Relaxed crystal structures

PdHg (P4/mmm), relaxed in r2SCAN:
{"group": "P4/mmm", "cell": {"a": 3.387, "c": 3.056}, "sites": [["Pd", "1a", 0, 0, 0], ["Hg", "1d", 0.5, 0.5, 0.5]]}

PdHg (P63/mmc), relaxed in r2SCAN:
{"group": "P6_3/mmc", "cell": {"a": 4.075, "c": 5.724}, "sites": [["Pd", "2a", 0, 0, 0], ["Hg", "2c", "1/3", "2/3", 0.25]]}

PdHg (I41/amd), relaxed in r2SCAN:
{"group": "I4_1/amd", "origin": 1, "cell": {"a": 4.016, "c": 8.713}, "sites": [["Pd", "4a", 0, 0, 0], ["Hg", "4b", 0, 0, 0.5]]}

PdHg (Cmcm), relaxed in r2SCAN:
{"group": "Cmcm", "cell": {"a": 3.031, "b": 10.427, "c": 4.597}, "sites": [["Pd", "4c", 0, 0.4101, 0.25], ["Hg", "4c", 0, 0.1434, 0.25]]}

PdHg (Pnma), relaxed in r2SCAN:
{"group": "Pnma", "cell": {"a": 5.953, "b": 4.563, "c": 5.413}, "sites": [["Pd", "4c", 0.0486, 0.25, 0.6649], ["Hg", "4c", 0.1774, 0.25, 0.1617]]}

PdHg (Pm-3m), relaxed in r2SCAN:
{"group": "Pm-3m", "cell": {"a": 3.273}, "sites": [["Pd", "1a", 0, 0, 0], ["Hg", "1b", 0.5, 0.5, 0.5]]}

PdHg (P6/mmm), no spin, relaxed in r2SCAN:
{"group": "P6/mmm", "cell": {"a": 5.621, "c": 4.529}, "sites": [["Pd", "3f", 0.5, 0, 0], ["Hg", "1a", 0, 0, 0], ["Hg", "2d", "1/3", "2/3", 0.5]]}

PdHg (P-43m), no spin, relaxed in r2SCAN:
{"group": "P-43m", "cell": {"a": 5.351}, "sites": [["Pd", "4e", 0.2001, 0.2001, 0.2001], ["Hg", "4e", 0.7083, 0.7083, 0.7083]]}

PdHg (Imma), relaxed in r2SCAN:
{"group": "Imma", "cell": {"a": 3.641, "b": 4.334, "c": 26.703}, "sites": [["Pd", "4e", 0, 0.25, 0.0417], ["Pd", "4e", 0, 0.25, 0.8777], ["Pd", "4e", 0, 0.25, 0.2061], ["Hg", "4e", 0, 0.25, 0.541], ["Hg", "4e", 0, 0.25, 0.3752], ["Hg", "4e", 0, 0.25, 0.7073]]}
